Relaxed surfaces of Cu13Si2 (P-1)

Miller indices refer to the conventional cell with roughly a = 4.5 Å, b = 6.3 Å, c = 6.8 Å, alpha = 70.7°, beta = 83.6°, gamma = 88.4°. A slab's termination, or an adsorbate's site, needn't be the most stable one. Unless it was free, the lattice is the bulk crystal's, which may come from another functional.

A (113) slab with H added as an adsorbate (52 Cu, 1 H and 8 Si atoms), relaxed in RPBE with the first 30 atoms held:
61
Lattice="7.7696 0 0 1.3985 11.2612 0 0 0 20.7319" pbc="T T F"
Cu 6.645 2.228 5.93
Cu 2.795 4.504 5.895
Cu 7.982 4.475 5.904
Si 4.107 6.742 5.85
Cu 6.687 6.74 5.926
Cu 1.527 6.787 5.896
Cu 2.852 8.942 5.907
Cu 5.447 8.952 5.859
Cu 1.56 11.167 5.943
Cu 6.77 11.16 5.918
Cu 1.486 2.22 5.951
Cu 4.086 2.215 5.979
Cu 5.349 4.564 5.999
Si 8.031 8.95 5.963
Cu 4.166 11.241 5.967
Si 1.501 3.747 7.928
Cu 0.186 1.446 8.01
Cu 5.386 1.437 8.016
Cu 6.68 3.758 8.046
Cu 2.891 5.982 8.017
Cu 4.179 8.166 7.996
Cu 5.446 10.463 8.024
Cu 2.76 1.504 8.135
Cu 4.069 3.702 8.138
Cu 8.035 5.952 8.053
Cu 1.566 8.237 8.106
Cu 6.77 8.201 8.057
Cu 8.056 10.437 8.075
Cu 2.91 10.451 8.054
Si 5.439 5.974 8.155
Si 6.706 0.69 10.057
Cu 8.071 2.946 10.115
Cu 1.607 5.142 10.119
Cu 4.199 9.678 10.121
Cu 1.499 0.69 10.239
Cu 4.104 0.716 10.202
Si 2.869 2.919 10.188
Cu 5.442 2.9 10.208
Cu 4.165 5.196 10.233
Cu 6.746 5.222 10.203
Cu 2.855 7.463 10.175
Cu 5.475 7.475 10.151
Cu 8.088 7.46 10.207
Cu 6.763 9.715 10.165
Cu 1.59 9.762 10.232
Cu 6.768 2.111 12.236
Cu 8.019 4.466 12.249
Cu 2.87 4.431 12.301
Cu 5.499 4.453 12.3
Cu 1.597 6.687 12.26
Cu 4.193 6.753 12.28
Cu 6.761 6.774 12.308
Cu 2.898 8.972 12.316
Si 5.502 8.966 12.255
Cu 4.242 11.1 12.341
Cu 6.853 11.194 12.288
Cu 1.564 2.144 12.39
Cu 4.137 2.194 12.365
Cu 8.086 8.979 12.361
Si 1.663 11.214 12.366
H 2.817 2.985 13.261

A (031) slab (65 Cu and 10 Si atoms), relaxed in r2SCAN:
75
Lattice="4.3878 0 0 -2.056 19.0324 0 0 0 22.5709" pbc="T T F"
Cu 0.117 10.032 7.114
Cu 2.346 11.34 7.112
Cu 0.17 12.611 7.121
Cu 0.113 15.191 7.146
Si 2.342 16.423 7.058
Cu 0.221 17.658 7.118
Cu -1.967 18.913 7.132
Cu 2.296 1.166 7.156
Si 0.1 2.385 7.169
Cu 2.309 3.64 7.158
Cu 0.123 4.881 7.15
Cu 2.327 6.212 7.183
Cu 0.13 7.461 7.15
Cu 2.318 8.769 7.174
Cu 2.35 13.949 7.18
Si 3.037 10.063 9.115
Cu 0.839 1.102 9.22
Cu 0.82 3.641 9.22
Cu 3.035 4.951 9.206
Cu 0.867 6.21 9.178
Cu 3.053 7.527 9.243
Cu 0.812 8.779 9.213
Cu 0.897 11.299 9.177
Cu -1.29 12.57 9.187
Cu 0.912 13.827 9.22
Cu 1.008 16.327 9.224
Cu -1.217 17.576 9.19
Cu 0.975 18.878 9.23
Cu 3.046 2.384 9.27
Si -1.23 15.09 9.28
Si 3.752 3.661 11.234
Cu -0.539 11.2 11.225
Cu 3.764 1.128 11.346
Cu 1.539 2.39 11.316
Cu 1.605 4.904 11.277
Cu -0.581 6.164 11.285
Cu 1.62 7.424 11.294
Si -0.526 8.667 11.337
Cu 1.687 9.937 11.255
Cu 1.647 12.487 11.31
Cu -0.525 13.732 11.28
Cu 1.686 15.039 11.309
Cu -0.516 16.321 11.262
Cu 1.695 17.628 11.291
Cu -0.477 18.873 11.26
Cu 0.173 4.801 13.328
Cu 0.179 9.943 13.301
Cu 0.195 12.483 13.341
Cu 0.161 15.034 13.347
Si 2.4 16.271 13.291
Cu 2.328 1.029 13.394
Cu 2.413 3.549 13.358
Cu 2.359 6.117 13.393
Cu 0.191 7.376 13.364
Cu 2.406 8.687 13.351
Cu 2.387 11.226 13.351
Cu 2.387 13.784 13.381
Cu 0.258 17.534 13.351
Cu -1.928 18.79 13.384
Si 0.189 2.265 13.456
Cu 0.908 3.558 15.397
Cu 3.095 4.866 15.42
Cu 0.898 6.116 15.388
Cu 3.103 7.447 15.42
Cu 0.917 8.688 15.413
Si 3.125 9.943 15.402
Cu 0.929 11.161 15.415
Cu -1.251 12.447 15.439
Cu 1.057 16.169 15.425
Cu -1.181 17.411 15.391
Cu 1 18.749 15.45
Cu 0.88 0.987 15.459
Cu 3.108 2.296 15.456
Cu 0.949 13.702 15.453
Si -1.172 14.937 15.512

A (113) slab (65 Cu and 10 Si atoms), relaxed in r2SCAN:
75
Lattice="7.5778 0 0 1.326 10.9959 0 0 0 22.6271" pbc="T T F"
Cu 7.738 4.378 7.146
Cu 1.436 6.626 7.121
Si 3.952 6.602 7.075
Cu 5.249 8.768 7.106
Cu 1.399 2.169 7.196
Cu 3.948 2.168 7.199
Cu 6.447 2.184 7.162
Cu 2.673 4.398 7.155
Cu 5.18 4.442 7.227
Cu 6.461 6.6 7.186
Cu 2.722 8.757 7.167
Si 7.76 8.755 7.194
Cu 1.458 10.93 7.192
Cu 6.535 10.923 7.172
Cu 3.988 10.991 7.225
Si 1.417 3.667 9.145
Cu 5.221 1.42 9.189
Cu 7.726 1.43 9.215
Cu 6.479 3.671 9.238
Cu 7.784 5.832 9.227
Cu 2.762 5.86 9.192
Cu 4.023 7.995 9.204
Cu 5.244 10.225 9.219
Cu 2.656 1.479 9.293
Cu 3.929 3.621 9.291
Si 5.261 5.833 9.299
Cu 6.534 8.028 9.274
Cu 1.464 8.056 9.27
Cu 2.765 10.222 9.263
Cu 7.798 10.213 9.272
Si 6.476 0.708 11.217
Cu 1.515 5.042 11.236
Cu 3.969 0.707 11.291
Cu 5.276 2.851 11.336
Cu 7.826 2.892 11.259
Cu 4.034 5.067 11.317
Cu 2.728 7.283 11.289
Cu 5.285 7.277 11.314
Cu 7.843 7.271 11.338
Cu 4.028 9.453 11.276
Cu 6.537 9.488 11.31
Cu 1.418 0.666 11.368
Si 2.769 2.85 11.41
Cu 6.543 5.101 11.351
Cu 1.478 9.512 11.391
Cu 6.589 2.08 13.334
Si 5.31 8.721 13.328
Cu 6.642 10.934 13.336
Cu 1.519 2.129 13.412
Cu 4.024 2.138 13.438
Cu 2.773 4.341 13.356
Cu 5.327 4.33 13.408
Cu 7.806 4.332 13.365
Cu 1.529 6.499 13.357
Cu 4.036 6.526 13.353
Cu 6.548 6.559 13.423
Cu 2.787 8.722 13.4
Cu 7.809 8.695 13.435
Cu 4.092 10.883 13.389
Si 1.576 10.888 13.482
Cu 0.268 1.39 15.431
Cu 5.297 1.39 15.428
Cu 1.535 3.624 15.435
Cu 6.583 3.563 15.402
Si 2.811 5.8 15.433
Cu 4.109 7.955 15.441
Cu 5.391 10.113 15.4
Cu 2.798 1.374 15.465
Cu 4.036 3.632 15.456
Cu 5.322 5.786 15.521
Cu 7.849 5.797 15.46
Cu 1.557 7.928 15.507
Cu 2.833 10.177 15.481
Cu 7.898 10.157 15.472
Si 6.619 7.953 15.552

A (11-2) slab (65 Cu and 10 Si atoms), relaxed in r2SCAN:
75
Lattice="7.5778 0 0 -3.6184 11.0371 0 0 0 22.5279" pbc="T T F"
Cu 1.264 2.229 7.148
Cu 6.327 2.243 7.129
Si 5.069 4.337 7.116
Cu 2.592 4.382 7.121
Cu -0.019 4.488 7.086
Cu 3.971 6.53 7.094
Cu 1.361 6.614 7.141
Si -1.146 6.702 7.125
Cu -2.364 8.826 7.121
Cu 0.147 8.835 7.117
Cu 2.54 0.022 7.165
Cu 3.817 2.183 7.182
Cu 2.719 8.769 7.231
Cu 1.442 11.011 7.166
Cu 3.957 11.034 7.156
Cu 3.816 0.719 9.249
Cu 1.249 0.77 9.19
Cu 6.313 0.777 9.185
Cu 2.526 2.926 9.216
Cu 0.029 2.986 9.176
Cu 5.067 2.971 9.223
Cu 1.305 5.114 9.19
Cu -1.269 5.194 9.167
Cu 3.823 5.151 9.223
Cu 0.057 7.332 9.196
Si 2.567 7.267 9.175
Cu 5.082 7.419 9.197
Cu 1.413 9.511 9.207
Cu -1.135 9.585 9.213
Si 3.937 9.657 9.203
Cu 6.336 3.73 11.24
Cu 0.03 5.866 11.244
Cu 1.332 8.092 11.249
Cu 3.831 8.127 11.226
Cu 2.543 1.408 11.277
Cu -0.006 1.517 11.269
Si 5.063 1.578 11.27
Cu 1.307 3.667 11.302
Cu 3.806 3.702 11.279
Cu 2.569 5.897 11.264
Cu 5.108 5.927 11.284
Cu -1.198 8.064 11.287
Si 0.075 10.215 11.258
Cu -2.434 10.277 11.259
Cu 2.594 10.385 11.251
Cu 4.94 0.037 13.279
Si 1.201 2.136 13.325
Cu 6.273 2.209 13.315
Cu 3.725 2.283 13.321
Cu 0.056 4.375 13.331
Cu 5.081 4.462 13.332
Cu 1.315 6.643 13.305
Cu 3.833 6.679 13.338
Cu 0.071 8.823 13.305
Cu 2.612 8.867 13.312
Cu -1.175 11.017 13.343
Cu 3.889 11.023 13.338
Si 2.571 4.527 13.353
Cu -1.171 6.6 13.361
Cu -2.469 8.808 13.352
Cu 2.419 3.025 15.297
Cu 1.321 9.611 15.346
Cu 6.217 0.735 15.363
Cu 1.181 0.76 15.372
Cu 3.696 0.783 15.362
Cu -0.076 2.968 15.407
Cu 4.991 2.959 15.411
Si -1.294 5.091 15.403
Cu 3.777 5.18 15.387
Cu 1.167 5.264 15.434
Cu 5.157 7.306 15.442
Cu 2.546 7.412 15.407
Si 0.069 7.457 15.412
Cu -1.189 9.55 15.399
Cu 3.874 9.564 15.38

A (2-10) slab (65 Cu and 10 Si atoms), relaxed in r2SCAN:
75
Lattice="6.7458 0 0 2.2438 12.4483 0 0 0 22.5192" pbc="T T F"
Cu 6.738 -0.001 7.114
Si 2.306 0.893 7.14
Cu 4.707 1.576 7.098
Cu 7.145 2.476 7.129
Cu 2.814 3.288 7.148
Cu 5.25 4.103 7.131
Cu 3.313 5.78 7.145
Cu 3.737 8.305 7.129
Cu 6.135 9.205 7.13
Cu 1.823 9.97 7.14
Cu 4.273 10.898 7.136
Cu 0.919 5.001 7.241
Cu 5.7 6.643 7.158
Cu 8.066 7.491 7.158
Si 6.673 11.593 7.152
Cu 3.252 9.655 9.14
Cu 3.753 0.53 9.188
Cu 6.176 1.365 9.193
Cu 1.842 2.216 9.235
Cu 4.291 3.007 9.199
Cu 6.7 3.872 9.231
Si 2.386 4.619 9.202
Cu 4.736 5.494 9.195
Si 7.055 6.389 9.206
Cu 2.755 7.124 9.176
Cu 5.14 8.008 9.159
Cu 7.578 8.822 9.202
Cu 8.022 11.319 9.219
Cu 3.641 12.172 9.211
Cu 5.662 10.518 9.258
Cu 3.767 4.379 11.241
Cu 1.774 6.042 11.198
Cu 6.596 7.729 11.23
Cu 2.319 8.541 11.241
Cu 5.208 0.199 11.265
Cu 0.844 1.058 11.278
Cu 3.313 1.87 11.29
Cu 5.713 2.702 11.252
Cu 1.388 3.557 11.322
Cu 6.141 5.221 11.278
Cu 4.195 6.897 11.268
Cu 4.7 9.4 11.254
Si 7.127 10.135 11.261
Cu 2.703 11.024 11.26
Si 5.025 11.912 11.258
Cu 2.331 0.777 13.317
Cu 7.153 2.476 13.343
Si 2.853 3.211 13.313
Cu 5.172 4.105 13.325
Si 7.522 4.98 13.317
Cu 3.208 5.727 13.288
Cu 5.617 6.592 13.32
Cu 8.067 7.383 13.284
Cu 3.732 8.234 13.326
Cu 6.155 9.069 13.331
Cu 8.511 9.875 13.309
Cu 4.13 10.729 13.301
Cu 6.49 11.529 13.262
Cu 4.768 1.591 13.36
Cu 8.9 12.393 13.379
Cu 2.243 4.598 15.278
Cu 3.774 0.394 15.39
Cu 6.171 1.294 15.39
Cu 1.843 2.108 15.362
Cu 4.208 2.956 15.362
Cu 6.595 3.82 15.375
Cu 4.658 5.496 15.388
Cu 7.095 6.311 15.371
Cu 2.763 7.123 15.39
Cu 5.201 8.023 15.421
Si 7.602 8.706 15.379
Cu 3.17 9.6 15.405
Si 5.479 10.455 15.367
Cu 7.879 11.149 15.383
Cu 3.584 12.077 15.379
